Relaxed surfaces of Nd3ZnN (Pm-3m)

Miller indices refer to the conventional cell with roughly a = 5.0 Å. A slab's termination, or an adsorbate's site, needn't be the most stable one. Unless it was free, the lattice is the bulk crystal's, which may come from another functional.

A (100) slab (2 N, 6 Nd and 2 Zn atoms), relaxed in RPBE with the first 5 atoms held:
10
Lattice="5.0364 0 0 0 5.0364 0 0 0 23.0745" pbc="T T F"
Nd 2.518 2.518 6.653
Zn 0 0 7.064
Nd 2.518 0 9.028
Nd 0 2.518 9.028
N 2.518 2.518 9.028
Zn 0 0 11.624
Nd 2.518 2.518 11.56
N 2.518 2.518 13.978
Nd 2.518 0 14.158
Nd 0 2.518 14.158

A (100) slab (2 N, 6 Nd and 2 Zn atoms), relaxed in RPBE with the first 5 atoms held:
10
Lattice="5.0364 0 0 0 5.0364 0 0 0 23.0745" pbc="T T F"
Nd 2.518 0 6.425
Nd 0 2.518 6.425
N 2.518 2.518 6.607
Zn 0 0 9.028
Nd 2.518 2.518 9.028
Nd 2.518 0 11.504
Nd 0 2.518 11.504
N 2.518 2.518 11.648
Zn 0 0 13.501
Nd 2.518 2.518 13.946

A (100) slab with H added as an adsorbate (1 H, 2 N, 6 Nd and 2 Zn atoms), relaxed in RPBE with the first 5 atoms held:
11
Lattice="5.0364 0 0 0 5.0364 0 0 0 23.0745" pbc="T T F"
Nd 2.518 2.518 6.653
Zn 0 0 7.064
Nd 2.518 0 9.028
Nd 0 2.518 9.028
N 2.518 2.518 9.028
Zn 0 0 11.544
Nd 2.518 2.518 11.529
Nd 2.518 0 14.044
Nd 0 2.518 14.044
N 2.518 2.518 14.035
H 0 0 14.802

A (100) slab with H added as an adsorbate (1 H, 2 N, 6 Nd and 2 Zn atoms), relaxed in RPBE with the first 5 atoms held:
11
Lattice="5.0364 0 0 0 5.0364 0 0 0 23.0745" pbc="T T F"
Nd 2.518 0 6.425
Nd 0 2.518 6.425
N 2.518 2.518 6.607
Zn 0 0 9.028
Nd 2.518 2.518 9.028
Nd 2.519 0 11.475
Nd 0.001 2.518 11.559
N 2.519 2.518 11.652
Zn 0.001 0 13.473
H 0 2.518 13.93
Nd 2.518 2.518 13.97
